Relaxed structures: P42/mnm IrO2(100) on Pm-3n Nb3Au(110)

3 cells of IrO2(100) on 1 of Nb3Au(110), with [01-1] along [001]; the film is strained by −4.9% and −5.0% in the plane and +6.3% along its normal. The learned potential PET-MAD placed the film on the substrate, for up to three pairs of terminations. DFT then relaxed up to 6 Å on each side of the interface, with the rest of the substrate held and the rest of the film rigid, and the same atoms of each slab alone.

The interface (8 Au, 18 Ir, 24 Nb and 36 O atoms), relaxed in r2SCAN+rVV10:
86
Lattice="5.2034 0 0 0 7.3587 0 0 0 43.2" pbc="T T F"
Au 5.2 7.283 7.236
Nb 2.602 6.588 8.036
Nb 0.008 4.441 8.077
Nb 1.298 1.841 9.005
Nb 3.903 1.847 9.003
Nb 2.602 4.619 9.62
Nb 5.202 6.332 9.798
Au 0 3.682 10.795
Au 2.601 7.32 10.784
Nb 5.202 0.894 11.635
Nb 2.599 2.794 11.603
Nb 1.301 5.519 12.579
Nb 3.902 5.519 12.579
Nb 2.602 0.92 13.499
Nb 0 2.76 13.499
Au 0 0 14.419
Au 2.602 3.679 14.419
Nb 0 4.599 15.339
Nb 2.602 6.439 15.339
Nb 1.312 1.837 16.24
Nb 3.899 1.846 16.28
Nb 5.195 6.482 17.137
Nb 2.621 4.596 17.195
Au 0.053 3.791 18.076
Au 2.561 7.258 18.18
Nb 5.191 1.009 18.908
Nb 2.638 2.64 18.939
Nb 3.839 5.47 20.063
Nb 1.189 5.76 20.272
O 4.856 7.244 20.484
Nb 0.106 2.939 20.705
Nb 3.099 0.714 21.32
Au 2.492 3.624 21.524
O 1.467 6.867 21.951
O 4.598 1.885 22.24
Ir 3.061 6.001 22.849
Ir 1.202 1.328 22.941
Ir 4.646 3.865 23.009
O 2.93 0.583 23.666
O 4.746 5.597 23.755
O 1.1 3.041 23.889
O 0.323 0.565 24.64
O 3.772 3.06 24.674
O 2.065 5.463 24.665
Ir 3.823 1.217 25.381
Ir 2.072 3.668 25.442
Ir 0.386 6.143 25.433
O 2.174 1.879 26.244
O 3.915 6.804 26.238
O 0.44 4.358 26.274
O 4.763 1.883 26.981
O 3.041 4.341 26.993
O 1.308 6.792 27.006
Ir 1.223 1.217 27.807
Ir 4.688 3.668 27.812
Ir 2.964 6.127 27.809
O 2.865 0.539 28.652
O 1.131 2.992 28.652
O 4.6 5.445 28.652
O 0.262 0.536 29.366
O 3.731 2.989 29.366
O 1.996 5.442 29.366
Ir 3.829 1.215 30.2
Ir 2.094 3.668 30.2
Ir 0.36 6.121 30.2
O 2.181 1.891 31.031
O 0.446 4.344 31.031
O 3.915 6.797 31.031
O 4.784 1.89 31.755
O 3.049 4.343 31.755
O 1.315 6.796 31.755
Ir 1.224 1.212 32.596
Ir 4.693 3.665 32.596
Ir 2.958 6.118 32.596
O 2.92 0.572 33.367
O 1.186 3.025 33.367
O 4.654 5.478 33.367
O 0.258 0.528 34.141
O 3.727 2.981 34.141
O 1.992 5.434 34.141
Ir 3.789 1.182 34.992
Ir 2.054 3.635 34.992
Ir 0.32 6.087 34.992
O 2.459 2.081 36.035
O 0.725 4.534 36.035
O 4.194 6.986 36.035

The strained slab of P42/mnm IrO2(100) alone (18 Ir and 36 O atoms), relaxed in r2SCAN+rVV10:
54
Lattice="5.2034 0 0 0 7.3587 0 0 0 28" pbc="T T F"
O 4.931 2.046 7.049
O 3.196 4.499 7.049
O 1.462 6.952 7.049
Ir 1.158 1.219 7.995
Ir 4.627 3.672 7.995
Ir 2.893 6.125 7.995
O 2.885 0.601 8.8
O 1.15 3.054 8.8
O 4.619 5.506 8.8
O 0.326 0.629 9.676
O 3.795 3.083 9.675
O 2.06 5.535 9.675
Ir 3.792 1.241 10.393
Ir 2.057 3.693 10.394
Ir 0.323 6.146 10.394
O 2.144 1.915 11.239
O 0.41 4.368 11.239
O 3.879 6.821 11.239
O 4.746 1.914 11.984
O 3.011 4.367 11.985
O 1.277 6.82 11.985
Ir 1.198 1.247 12.805
Ir 4.667 3.7 12.805
Ir 2.933 6.153 12.805
O 2.842 0.57 13.645
O 1.107 3.023 13.645
O 4.576 5.476 13.645
O 0.238 0.567 14.359
O 3.707 3.02 14.359
O 1.973 5.473 14.359
Ir 3.805 1.246 15.192
Ir 2.071 3.699 15.192
Ir 0.336 6.152 15.192
O 2.157 1.922 16.024
O 0.423 4.375 16.024
O 3.892 6.828 16.024
O 4.76 1.921 16.747
O 3.026 4.374 16.747
O 1.291 6.827 16.747
Ir 1.2 1.243 17.589
Ir 4.669 3.696 17.589
Ir 2.935 6.149 17.589
O 2.896 0.603 18.359
O 1.162 3.056 18.359
O 4.631 5.509 18.359
O 0.234 0.559 19.134
O 3.703 3.012 19.134
O 1.969 5.465 19.134
Ir 3.765 1.213 19.985
Ir 2.031 3.666 19.985
Ir 0.296 6.119 19.985
O 2.436 2.112 21.027
O 0.701 4.565 21.027
O 4.17 7.018 21.027

The interface (8 Au, 18 Ir, 24 Nb and 36 O atoms), relaxed in r2SCAN+rVV10:
86
Lattice="5.2034 0 0 0 7.3587 0 0 0 43.2" pbc="T T F"
Nb 2.609 1.033 7.449
Nb 0.011 2.635 7.448
Au 2.607 3.74 8.112
Au 0.004 7.292 8.114
Nb 0.004 4.543 9.024
Nb 2.604 6.494 9.021
Nb 1.306 1.84 9.964
Nb 3.909 1.84 9.962
Nb 2.606 4.645 10.812
Nb 0.001 6.391 10.817
Au 2.602 0 11.774
Au 0.004 3.677 11.776
Nb 0 0.92 12.683
Nb 2.602 2.76 12.683
Nb 1.301 5.519 13.603
Nb 3.902 5.519 13.603
Nb 2.602 0.92 14.523
Nb 0 2.76 14.523
Au 0 0 15.443
Au 2.602 3.679 15.443
Nb 5.176 4.619 16.347
Nb 2.599 6.415 16.347
Nb 3.879 1.809 17.278
Nb 1.279 1.877 17.293
Nb 0.01 6.473 18.206
Nb 2.487 4.498 18.28
Au 2.577 0.099 19.044
Au 5.095 3.593 19.062
Nb 0.048 1.002 20.201
Nb 2.512 2.701 20.535
Nb 3.804 5.54 20.571
Nb 1.192 5.598 20.803
O 1.083 3.81 21.719
O 4.229 1.578 21.794
O 2.622 6.453 22.048
Ir 0.899 2.062 22.654
Ir 2.694 4.521 22.733
Ir 4.445 7.026 22.654
O 0.847 0.335 23.542
O 2.564 2.721 23.53
O 4.342 5.255 23.583
O 3.454 0.325 24.397
O 5.154 2.801 24.382
O 1.71 5.227 24.44
Ir 3.483 2.132 25.161
Ir 0.024 4.589 25.181
Ir 1.755 7.045 25.157
O 1.84 1.46 25.997
O 3.572 3.914 26
O 0.113 6.367 26.007
O 4.441 1.473 26.725
O 0.973 3.913 26.734
O 2.701 6.38 26.728
Ir 0.885 2.14 27.558
Ir 2.618 4.597 27.556
Ir 4.352 7.051 27.556
O 0.79 0.37 28.401
O 2.525 2.823 28.401
O 4.259 5.276 28.401
O 3.391 0.372 29.115
O 5.125 2.825 29.115
O 1.656 5.278 29.115
Ir 3.488 2.147 29.948
Ir 0.019 4.599 29.948
Ir 1.754 7.052 29.948
O 1.84 1.47 30.779
O 3.575 3.923 30.779
O 0.106 6.376 30.779
O 4.443 1.472 31.503
O 0.975 3.925 31.503
O 2.709 6.377 31.503
Ir 0.884 2.149 32.344
Ir 2.618 4.602 32.344
Ir 4.353 7.055 32.344
O 0.845 0.337 33.115
O 2.58 2.79 33.115
O 4.314 5.243 33.115
O 3.386 0.38 33.889
O 5.121 2.833 33.889
O 1.652 5.286 33.889
Ir 3.449 2.18 34.74
Ir 5.183 4.633 34.74
Ir 1.714 7.086 34.74
O 2.119 1.281 35.783
O 3.854 3.734 35.783
O 0.385 6.187 35.783
